Relaxed surfaces of Ba7Ta6O21 (P63mc)

Miller indices refer to the conventional cell with roughly a = 5.8 Å, c = 33.3 Å. A slab's termination, or an adsorbate's site, needn't be the most stable one. Unless it was free, the lattice is the bulk crystal's, which may come from another functional.

A (0001) slab (14 Ba, 42 O and 12 Ta atoms), relaxed in RPBE with the first 59 atoms held:
68
Lattice="5.8931 0 0 -2.9466 5.1036 0 0 0 48.0601" pbc="T T F"
Ba 2.947 1.701 6.754
O 0 1.64 7.032
O -1.526 4.283 7.032
O 1.526 4.283 7.032
Ta 0 0 7.907
Ba 0 3.402 9.043
O 1.508 0.871 9.402
O 4.385 0.871 9.402
O 2.947 3.362 9.402
Ta 2.947 1.701 10.486
Ba 0 0 11.639
O 2.947 0.009 11.733
O 1.481 2.547 11.733
O 4.412 2.547 11.733
Ta 0 3.402 12.903
O 0 1.7 14.08
Ba 2.947 1.701 14.091
O -1.475 4.254 14.08
O 1.475 4.254 14.08
Ta 0 0 15.275
O 1.482 0.856 16.419
O 4.411 0.856 16.419
O 2.947 3.392 16.419
Ba 0 3.402 16.527
Ta 2.947 1.701 17.698
O 2.947 0.024 18.74
O 1.494 2.54 18.74
O 4.399 2.54 18.74
Ba 0 0 19.212
Ta 0 3.402 20.195
O 0 1.807 21.17
O -1.382 4.2 21.17
O 1.382 4.2 21.17
Ba 2.947 1.701 21.853
Ba 0 3.402 23.707
O 1.434 0.828 24.107
O 4.459 0.828 24.107
O 2.947 3.448 24.107
Ta 0 0 24.986
Ba 2.947 1.701 26.19
O 0 1.727 26.46
O -1.451 4.24 26.46
O 1.451 4.24 26.46
Ta 0 3.402 27.543
Ba 0 0 28.696
O -1.465 2.556 28.79
O 1.465 2.556 28.79
O 0 5.094 28.79
Ta 2.947 1.701 29.96
O 1.472 0.85 31.137
O 4.421 0.85 31.137
Ba 0 3.402 31.149
O 2.947 3.404 31.137
Ta 0 0 32.332
O 0 1.711 33.476
O -1.465 4.248 33.476
O 1.465 4.248 33.476
Ba 2.947 1.701 33.584
Ta 0 3.402 34.755
O -1.439 2.572 35.832
O 1.439 2.572 35.832
O 0 5.064 35.832
Ba 0 0 36.188
Ta 2.947 1.701 37.326
O 1.526 0.881 38.201
O 4.367 0.881 38.201
O 2.947 3.342 38.201
Ba 0 3.402 38.482

A (0001) slab with H added as an adsorbate (14 Ba, 1 H, 42 O and 12 Ta atoms), relaxed in RPBE with the first 59 atoms held:
69
Lattice="5.8931 0 0 -2.9466 5.1036 0 0 0 48.0601" pbc="T T F"
Ba 2.947 1.701 6.754
O 0 1.64 7.032
O -1.526 4.283 7.032
O 1.526 4.283 7.032
Ta 0 0 7.907
Ba 0 3.402 9.043
O 1.508 0.871 9.402
O 4.385 0.871 9.402
O 2.947 3.362 9.402
Ta 2.947 1.701 10.486
Ba 0 0 11.639
O 2.947 0.009 11.733
O 1.481 2.547 11.733
O 4.412 2.547 11.733
Ta 0 3.402 12.903
O 0 1.7 14.08
Ba 2.947 1.701 14.091
O -1.475 4.254 14.08
O 1.475 4.254 14.08
Ta 0 0 15.275
O 1.482 0.856 16.419
O 4.411 0.856 16.419
O 2.947 3.392 16.419
Ba 0 3.402 16.527
Ta 2.947 1.701 17.698
O 2.947 0.024 18.74
O 1.494 2.54 18.74
O 4.399 2.54 18.74
Ba 0 0 19.212
Ta 0 3.402 20.195
O 0 1.807 21.17
O -1.382 4.2 21.17
O 1.382 4.2 21.17
Ba 2.947 1.701 21.853
Ba 0 3.402 23.707
O 1.434 0.828 24.107
O 4.459 0.828 24.107
O 2.947 3.448 24.107
Ta 0 0 24.986
Ba 2.947 1.701 26.19
O 0 1.727 26.46
O -1.451 4.24 26.46
O 1.451 4.24 26.46
Ta 0 3.402 27.543
Ba 0 0 28.696
O -1.465 2.556 28.79
O 1.465 2.556 28.79
O 0 5.094 28.79
Ta 2.947 1.701 29.96
O 1.472 0.85 31.137
O 4.421 0.85 31.137
Ba 0 3.402 31.149
O 2.947 3.404 31.137
Ta 0 0 32.332
O 0 1.711 33.476
O -1.465 4.248 33.476
O 1.465 4.248 33.476
Ba 2.947 1.701 33.584
Ta 0 3.402 34.755
Ba 5.877 0.012 35.947
O 1.514 2.537 35.865
O -1.41 2.52 35.952
O 0.043 5.06 35.952
Ta 2.811 1.787 37.214
O 1.428 0.923 38.155
O 2.901 3.409 38.152
Ba -0.243 3.561 38.446
O 4.241 0.916 38.53
H 5.117 0.489 38.567

A (0001) slab with H added as an adsorbate (14 Ba, 1 H, 42 O and 12 Ta atoms), relaxed in RPBE with the first 59 atoms held:
69
Lattice="5.8931 0 0 -2.9466 5.1036 0 0 0 48.0601" pbc="T T F"
Ba 0 3.402 7.088
O 1.525 0.881 7.382
O 4.368 0.881 7.382
O 2.947 3.342 7.382
Ta 2.947 1.701 8.258
Ba 0 0 9.403
O -1.453 2.564 9.763
O 1.453 2.564 9.763
O 0 5.08 9.763
Ta 0 3.402 10.805
Ba 2.947 1.701 11.976
O 0 1.711 12.084
O -1.465 4.248 12.084
O 1.465 4.248 12.084
Ta 0 0 13.228
O 1.472 0.85 14.423
O 4.421 0.85 14.423
Ba 0 3.402 14.412
O 2.947 3.404 14.423
Ta 2.947 1.701 15.6
O -1.465 2.556 16.77
O 1.465 2.556 16.77
O 0 5.094 16.77
Ba 0 0 16.864
Ta 0 3.402 18.017
O 0 1.727 19.1
O -1.451 4.24 19.1
O 1.451 4.24 19.1
Ba 2.947 1.701 19.371
Ta 0 0 20.574
O 1.434 0.828 21.453
O 4.459 0.828 21.453
O 2.947 3.448 21.453
Ba 0 3.402 21.853
Ba 2.947 1.701 23.707
O 0 1.807 24.39
O -1.382 4.2 24.39
O 1.382 4.2 24.39
Ta 0 3.402 25.365
Ba 0 0 26.348
O 2.947 0.024 26.82
O 1.494 2.54 26.82
O 4.399 2.54 26.82
Ta 2.947 1.701 27.862
Ba 0 3.402 29.033
O 1.482 0.856 29.141
O 4.411 0.856 29.141
O 2.947 3.392 29.141
Ta 0 0 30.285
O 0 1.7 31.48
Ba 2.947 1.701 31.469
O -1.475 4.254 31.48
O 1.475 4.254 31.48
Ta 0 3.402 32.657
O 2.947 0.009 33.827
O 1.481 2.547 33.827
O 4.412 2.547 33.827
Ba 0 0 33.921
Ta 2.947 1.701 35.074
O 1.427 0.837 36.192
O 4.354 0.819 36.286
Ba 0.02 3.415 36.279
O 2.906 3.358 36.289
Ta 0.139 0.084 37.544
O 0.043 1.708 38.481
O -1.418 4.339 38.486
Ba 3.187 1.844 38.757
H 0.778 3.888 38.893
O 1.653 4.317 38.853

A (0001) slab (14 Ba, 42 O and 12 Ta atoms), relaxed in RPBE with the first 59 atoms held:
68
Lattice="5.8931 0 0 -2.9466 5.1036 0 0 0 48.0601" pbc="T T F"
Ba 0 3.402 7.088
O 1.525 0.881 7.382
O 4.368 0.881 7.382
O 2.947 3.342 7.382
Ta 2.947 1.701 8.258
Ba 0 0 9.403
O -1.453 2.564 9.763
O 1.453 2.564 9.763
O 0 5.08 9.763
Ta 0 3.402 10.805
Ba 2.947 1.701 11.976
O 0 1.711 12.084
O -1.465 4.248 12.084
O 1.465 4.248 12.084
Ta 0 0 13.228
O 1.472 0.85 14.423
O 4.421 0.85 14.423
Ba 0 3.402 14.412
O 2.947 3.404 14.423
Ta 2.947 1.701 15.6
O -1.465 2.556 16.77
O 1.465 2.556 16.77
O 0 5.094 16.77
Ba 0 0 16.864
Ta 0 3.402 18.017
O 0 1.727 19.1
O -1.451 4.24 19.1
O 1.451 4.24 19.1
Ba 2.947 1.701 19.371
Ta 0 0 20.574
O 1.434 0.828 21.453
O 4.459 0.828 21.453
O 2.947 3.448 21.453
Ba 0 3.402 21.853
Ba 2.947 1.701 23.707
O 0 1.807 24.39
O -1.382 4.2 24.39
O 1.382 4.2 24.39
Ta 0 3.402 25.365
Ba 0 0 26.348
O 2.947 0.024 26.82
O 1.494 2.54 26.82
O 4.399 2.54 26.82
Ta 2.947 1.701 27.862
Ba 0 3.402 29.033
O 1.482 0.856 29.141
O 4.411 0.856 29.141
O 2.947 3.392 29.141
Ta 0 0 30.285
O 0 1.7 31.48
Ba 2.947 1.701 31.469
O -1.475 4.254 31.48
O 1.475 4.254 31.48
Ta 0 3.402 32.657
O 2.947 0.009 33.827
O 1.481 2.547 33.827
O 4.412 2.547 33.827
Ba 0 0 33.921
Ta 2.947 1.701 35.074
O 1.507 0.87 36.157
O 4.385 0.871 36.157
O 2.947 3.362 36.157
Ba 0.004 3.405 36.515
Ta 0.004 0.002 37.656
O -0.004 1.643 38.531
O -1.526 4.278 38.531
O 1.529 4.285 38.526
Ba 2.967 1.713 38.808
